Relaxed surfaces of CsZn4Ga5S6Se3Te3 (P1)

Miller indices refer to the conventional cell with roughly a = 8.7 Å, b = 8.7 Å, c = 8.7 Å, alpha = 107.1°, beta = 107.5°, gamma = 107.8°. A slab's termination, or an adsorbate's site, needn't be the most stable one. Unless it was free, the lattice is the bulk crystal's, which may come from another functional.

A (010) slab (2 Cs, 10 Ga, 12 S, 6 Se, 6 Te and 8 Zn atoms), relaxed in r2SCAN+rVV10 with the first 19 atoms held:
44
Lattice="8.6713 0 0 -2.6085 8.3081 0 0 0 31.5289" pbc="T T F"
Zn 5.896 0.989 12.46
Te 1.784 5.271 13.027
Ga 6.064 6.78 13.033
S 4.257 2.282 13.473
Ga -0.039 3.52 13.54
Zn 2.465 0.892 14.041
S 4.314 7.86 14.016
Te 6.683 4.863 14.716
S 0.84 2.175 15.128
Se 0.935 7.627 15.723
Zn 7.76 0.816 15.806
Cs 3.333 4.829 16.39
Ga -0.834 6.255 16.63
S 5.999 1.997 16.85
Se 5.884 7.39 17.459
Ga 4.431 0.557 17.626
S -0.105 4.669 18.072
Te 2.416 1.966 18.484
Zn 6.757 3.272 18.654
Se 6.358 2.755 8.212
Cs 0.213 0.103 8.908
S -0.038 5.618 9.279
Ga 4.708 1.735 9.495
Se 2.626 2.727 9.767
Ga 7.171 4.146 10.031
S 2.572 8.138 10.543
Te 5.084 5.475 10.961
Zn 0.685 6.759 11.087
Se 7.812 2.392 11.625
Ga 3.398 3.624 11.84
S -0.932 8.043 12.236
Se 2.562 7.246 19.286
Ga 0.724 0.2 19.384
S 4.936 4.382 19.721
Zn 0.597 5.832 19.905
Te 7.81 1.845 20.637
Ga 3.353 2.992 20.691
S -1.025 7.102 20.973
Zn 5.691 6.002 21.053
Ga 5.832 0.308 21.209
S 1.495 4.235 21.506
Zn 2.831 5.673 22.298
Te 4.067 1.496 22.633
S 4.375 7.089 22.659

A (1-10) slab (2 Cs, 10 Ga, 12 S, 6 Se, 6 Te and 8 Zn atoms), relaxed in r2SCAN+rVV10 with the first 17 atoms held:
44
Lattice="8.708 0 0 -3.5513 8.865 0 0 0 30.0003" pbc="T T F"
Ga 2.666 1.612 12.53
Te 1.684 4.039 12.811
S 0.935 0.271 13.103
Zn -1.777 6.963 13.247
Zn 6.208 3.21 13.543
S 5.253 5.352 13.6
Se 4.335 1.711 14.262
Ga 1.495 8.281 14.262
S -0.051 6.723 14.78
Zn 0.143 0.907 15.232
S -0.846 3.022 15.22
Te 3.541 7.874 15.789
Cs 2.655 4.307 16.419
S 1.835 0.651 16.848
Zn -0.841 7.361 16.886
Ga 6.958 3.379 17.267
Se 6.043 5.638 17.299
S 1.889 7.569 8.294
Te 0.592 3.599 8.429
Zn 2.313 5.414 8.76
Cs -3.481 8.724 9.21
S 4.372 5.107 9.842
Se 3.412 1.265 10.241
Ga 0.89 7.891 10.241
Zn 5.067 3.024 10.395
Ga -0.132 4.236 10.784
Se -0.996 6.512 10.893
S 7.03 2.653 11.43
Ga 3.676 5.526 11.991
Te 2.806 7.996 12.009
Se 5.112 1.963 17.856
Ga 2.48 8.634 18.02
S 0.904 7.011 18.4
Ga 1.062 0.957 18.972
Te 0.232 3.46 19.03
Ga 5.097 5.933 19.536
S 3.44 4.578 19.977
Te 4.236 8.387 19.963
Zn -0.382 7.577 20.143
Zn 4.355 2.506 20.221
S 2.656 0.86 20.606
Ga 7.195 3.712 20.928
Se -1.832 6.028 21.325
S 6.012 2.185 21.802

A (101) slab (3 Cs, 15 Ga, 18 S, 9 Se, 9 Te and 12 Zn atoms), relaxed in r2SCAN+rVV10 with the first 25 atoms held:
66
Lattice="8.7324 0 0 -0.0971 14.0088 0 0 0 29.4535" pbc="T T F"
S 5.106 8.573 12.391
Se 4.317 4.979 12.626
Ga 2.536 3.361 12.691
Te 3.323 0.908 13.073
Ga 0.891 9.741 13.452
S 2.552 11.279 13.452
Zn 8.576 5.869 13.654
Se 1.746 7.501 13.66
S 0.807 3.758 14.101
Zn 5.992 8.525 14.541
Cs -0.014 13.935 14.471
Ga 5.265 4.945 14.832
Se 7.748 10.338 14.851
S 6.909 6.462 15.151
Te 6.334 2.587 15.363
Ga 4.299 0.937 15.527
Zn 3.541 11.213 15.564
Ga 2.72 7.647 15.851
S 5.149 12.903 15.878
S 4.394 9.132 16.137
Zn 1.618 3.618 16.287
Te 3.56 5.363 16.721
S 2.554 1.528 16.827
Ga 8.619 10.325 17.127
Se 1.668 11.943 17.063
Se 6.832 12.079 8.107
Te 5.952 7.942 8.466
Ga 5.387 10.377 8.722
S 5.095 4.374 8.956
Se 4.505 0.579 9.156
Ga 3.736 2.8 9.456
S 3.392 10.762 9.708
Zn 2.792 12.936 9.804
Cs 2.646 6.949 10.084
Se 1.616 3.409 10.339
Ga 7.758 11.903 10.287
S 0.709 13.462 10.458
Zn 0.114 1.559 10.642
Te 0.122 9.606 10.887
Zn 6.13 4.377 11.042
Ga 6.765 7.961 10.979
S 7.792 5.956 11.368
Ga 5.402 0.65 11.479
S 6.987 2.243 11.656
Zn 4.181 10.618 11.978
Te 6.175 12.39 12.292
Te 0.682 7.897 17.504
S 8.665 4.267 17.78
Se 7.867 0.468 17.97
Ga 6.972 2.741 17.976
Zn 5.887 12.833 18.136
S 6.824 10.721 18.436
Zn 3.631 1.558 19
Cs 5.989 6.798 19.318
Ga 2.7 11.771 19.342
Se 5.312 3.21 19.491
Zn 1.316 4.27 19.601
S 4.245 13.421 19.593
Ga 0.504 0.52 19.865
Ga 1.591 7.942 20.098
Te 3.611 9.579 20.238
Zn 8.099 10.463 20.318
S 1.819 2.177 20.458
S 2.469 5.915 20.48
S 8.441 8.472 21.193
Te 0.832 12.428 21.212

A (100) slab (2 Cs, 10 Ga, 12 S, 6 Se, 6 Te and 8 Zn atoms), relaxed in r2SCAN+rVV10 with the first 18 atoms held:
44
Lattice="8.708 0 0 -2.5592 8.349 0 0 0 31.444" pbc="T T F"
S 1.823 5.116 12.908
Ga 6.218 6.633 13.217
Zn 0.113 3.633 13.491
Te 4.494 2.432 13.651
S 4.486 7.839 14.037
Ga 2.449 0.926 14.132
Se 6.997 4.91 14.72
S 0.902 2.204 15.165
Te 1.153 7.522 15.655
Zn 7.885 0.782 15.789
Cs 3.609 4.886 16.315
Ga -0.796 6.101 16.639
S 6.207 1.949 16.955
Se 6.048 7.394 17.446
Ga 4.652 0.482 17.746
S 0.108 4.57 18.043
Te 2.638 1.994 18.487
Zn 7.162 3.056 18.79
Te 6.403 2.797 8.065
Cs 0.255 0.055 8.94
S 0.067 5.602 9.45
Ga 4.705 1.672 9.573
Se 2.624 2.697 9.83
Ga 7.347 4.063 10.171
S 2.754 8.131 10.599
Te 5.254 5.499 11.049
Zn 1.012 6.568 11.263
S -0.732 2.467 11.699
Ga 3.33 3.853 11.787
Se -0.805 8.031 12.247
Zn 6.315 0.967 12.355
S 2.78 7.251 19.246
Ga 0.752 0.345 19.283
Se 5.203 4.363 19.733
Zn 1.001 5.782 19.765
S 7.951 1.604 20.4
Ga 3.529 2.826 20.8
Zn 6.076 0.353 20.966
Ga 5.917 6.019 21.194
Te -0.622 7.299 21.255
S 1.686 4.144 21.467
Zn 2.953 5.691 22.18
Se 4.469 1.427 22.376
S 4.531 7.054 22.64
